Relaxed structures from a DFT study of the etch step (*O)2Si(CH3)2 + HF(g) + NH3(g) → (*O)2SiF(CH3) + CH4(g) + NH3(g) (HF replacing CH3, with NH3 as the proton's relay) on amorphous SiO2 with 4.1 Si-CH3 per nm²

They can include metastable forms, forms that only their symmetry keeps from distorting, and reference structures, such as a clean host or a free molecule. Many lattices were held, and may come from another functional. Learned potentials proposed many of the starting structures, and made any amorphous part.

A slab (5 C, 1 F, 21 H, 54 O and 29 Si atoms), relaxed in r2SCAN+rVV10 with the first 34 atoms held:
110
Lattice="12.0481 0 0 -0.1842 12.0409 0 0 0 27.5" pbc="T T F"
H 6.495 8.504 6
H 1.397 2.37 6.221
H 5.891 4.253 6.189
H 11.44 11.547 6.235
O 0.269 11.591 6.618
O 0.771 2.226 6.933
O 8.161 3.645 7.092
H 10.633 4.226 7.212
Si 6.606 3.958 7.436
Si 6.571 8.685 7.449
Si 0.771 0.764 7.654
O 7.192 10.182 7.743
H 2.94 4.14 7.884
Si 9.444 3.98 8.027
O 5.941 2.668 8.148
O 7.549 7.546 8.092
O 5.076 8.57 8.086
O 2.237 0.405 8.21
O 6.488 5.182 8.481
O 9.145 0.083 8.704
O 11.695 0.874 8.784
O 9.067 5.368 8.81
O 3.884 10.753 8.875
O 9.703 2.679 8.951
Si 7.654 6.183 8.968
Si 7.948 10.878 9
Si 3.326 0.06 9.347
Si 10.2 1.178 9.301
Si 4.285 9.267 9.312
O 8.806 9.659 9.647
O 2.968 8.441 9.835
O 6.863 11.426 10.101
O 5.329 9.28 10.562
O 2.308 11.819 10.685
Si 3.011 4.295 9.328
O 3.011 5.892 9.46
O 4.472 1.164 9.66
Si 5.365 2.516 9.671
O 4.379 3.747 9.99
O 1.797 3.595 10.147
O 7.301 6.465 10.515
Si 2.853 7.021 10.572
O 6.521 2.629 10.817
O 10.33 1.095 10.905
Si 9.196 9.483 11.214
O 1.408 6.796 11.278
O 11.72 3.274 11.544
O 10.678 10.021 11.474
O 4.136 7.027 11.58
Si 1.289 3.314 11.663
O 9.011 7.969 11.731
Si 7.091 11.478 11.715
O 9.026 3.168 11.798
Si 10.443 2.359 11.925
Si 7.671 7.085 11.949
Si 4.967 8.398 11.917
Si 7.587 2.434 12.032
Si 2 0.293 12.13
O 7.921 0.858 12.077
O 8.172 10.357 12.098
O 1.958 1.928 12.217
O 0.312 11.827 12.335
O 6.404 7.951 12.525
O 1.69 4.574 12.639
Si 1.159 6.12 12.735
O 5.853 11.264 12.734
Si 11.424 10.604 12.781
O 3.971 9.242 12.869
O 8.003 5.936 13.02
O 11.69 6.131 13.322
O 0.258 9.348 13.292
O 2.73 11.615 13.262
O 10.742 1.833 13.414
O 7.088 2.787 13.54
O 1.924 7.164 13.737
O 10.392 11.239 13.875
Si 3.347 10.276 13.956
Si 1.126 8.471 14.342
Si 5.953 11.256 14.399
Si 10.325 0.707 14.505
Si 8.46 5.776 14.563
F 9.074 4.305 14.69
H 7.05 9.128 14.697
H 8.268 10.399 14.711
O 8.765 1.003 14.841
O 6.206 0.743 14.909
Si 7.375 1.866 14.888
Si 11.304 6.46 14.902
O 9.705 6.755 14.936
O 2.255 9.493 14.879
O 4.525 10.713 14.947
C 7.264 10.143 15.041
H 6.189 5.445 15.39
O 0.051 7.827 15.376
H 11.418 4.116 15.595
C 7.048 6.046 15.695
H 6.75 7.098 15.656
H 0.36 0.8 15.791
C 11.342 0.872 16.025
H 0.855 4.987 16.013
C 11.812 5.059 15.981
H 7.234 10.149 16.135
H 11.165 1.832 16.516
C 7.251 2.765 16.485
H 6.325 3.339 16.558
H 11.102 0.078 16.737
H 8.094 3.424 16.684
H 7.295 5.807 16.731
H 11.456 5.194 17.006
H 7.222 2 17.266

A slab (5 C, 1 F, 21 H, 54 O and 29 Si atoms), relaxed in r2SCAN+rVV10 with the first 34 atoms held:
110
Lattice="12.0481 0 0 -0.1842 12.0409 0 0 0 27.5" pbc="T T F"
H 6.495 8.504 6
H 1.397 2.37 6.221
H 5.891 4.253 6.189
H 11.44 11.547 6.235
O 0.269 11.591 6.618
O 0.771 2.226 6.933
O 8.161 3.645 7.092
H 10.633 4.226 7.212
Si 6.606 3.958 7.436
Si 6.571 8.685 7.449
Si 0.771 0.764 7.654
O 7.192 10.182 7.743
H 2.94 4.14 7.884
Si 9.444 3.98 8.027
O 5.941 2.668 8.148
O 7.549 7.546 8.092
O 5.076 8.57 8.086
O 2.237 0.405 8.21
O 6.488 5.182 8.481
O 9.145 0.083 8.704
O 11.695 0.874 8.784
O 9.067 5.368 8.81
O 3.884 10.753 8.875
O 9.703 2.679 8.951
Si 7.654 6.183 8.968
Si 7.948 10.878 9
Si 3.326 0.06 9.347
Si 10.2 1.178 9.301
Si 4.285 9.267 9.312
O 8.806 9.659 9.647
O 2.968 8.441 9.835
O 6.863 11.426 10.101
O 5.329 9.28 10.562
O 2.308 11.819 10.685
Si 3.028 4.284 9.324
O 3.038 5.882 9.453
O 4.473 1.161 9.661
Si 5.37 2.51 9.666
O 4.392 3.742 9.996
O 1.817 3.558 10.125
O 7.321 6.376 10.549
Si 2.861 7.014 10.558
O 6.548 2.622 10.784
O 10.352 1.093 10.905
O 1.402 6.77 11.231
Si 9.19 9.485 11.211
O 11.754 3.268 11.546
O 10.666 10.021 11.504
Si 1.323 3.287 11.646
O 4.13 7.034 11.582
O 9.028 7.947 11.616
O 9.061 3.186 11.741
Si 7.093 11.489 11.722
Si 10.466 2.366 11.911
Si 7.707 7.076 11.948
Si 4.982 8.393 11.919
Si 7.626 2.447 11.982
Si 1.982 0.262 12.132
O 7.95 0.867 12.058
O 8.146 10.336 12.1
O 1.96 1.897 12.222
O 0.296 11.798 12.357
O 6.425 7.94 12.498
O 1.767 4.555 12.593
Si 1.186 6.082 12.685
Si 11.386 10.598 12.827
O 5.854 11.334 12.757
O 4.03 9.233 12.917
O 8.129 6.122 13.193
O 11.732 6.01 13.303
O 2.696 11.56 13.254
O 10.713 1.865 13.42
O 0.168 9.335 13.406
O 7.145 2.858 13.475
O 1.92 7.159 13.674
O 10.343 11.272 13.883
Si 3.333 10.25 13.976
F 9.065 8.238 14.371
Si 1.093 8.408 14.36
Si 5.892 11.387 14.425
Si 10.279 0.735 14.507
Si 8.599 6.731 14.637
O 8.718 1.041 14.836
Si 7.361 1.959 14.838
H 8.182 10.466 14.751
O 6.134 0.898 14.892
Si 11.524 6.149 14.943
O 2.247 9.426 14.879
O 4.468 10.808 14.96
H 6.902 9.302 15.062
O 9.93 6.004 15.216
C 7.191 10.347 15.18
H 6.313 7.073 15.422
O 0.076 7.637 15.381
H 0.041 3.84 15.486
H 1.443 4.896 15.709
H 0.307 0.838 15.802
C 0.361 4.82 15.85
C 7.244 6.715 15.868
C 11.287 0.894 16.035
C 7.35 3.041 16.317
H 8.181 3.752 16.295
H 7.066 5.711 16.254
H 7.235 10.566 16.252
H 6.411 3.596 16.385
H 11.1 1.841 16.547
H 11.057 0.082 16.73
H 7.494 7.363 16.712
H 0.156 4.875 16.923
H 7.449 2.432 17.219
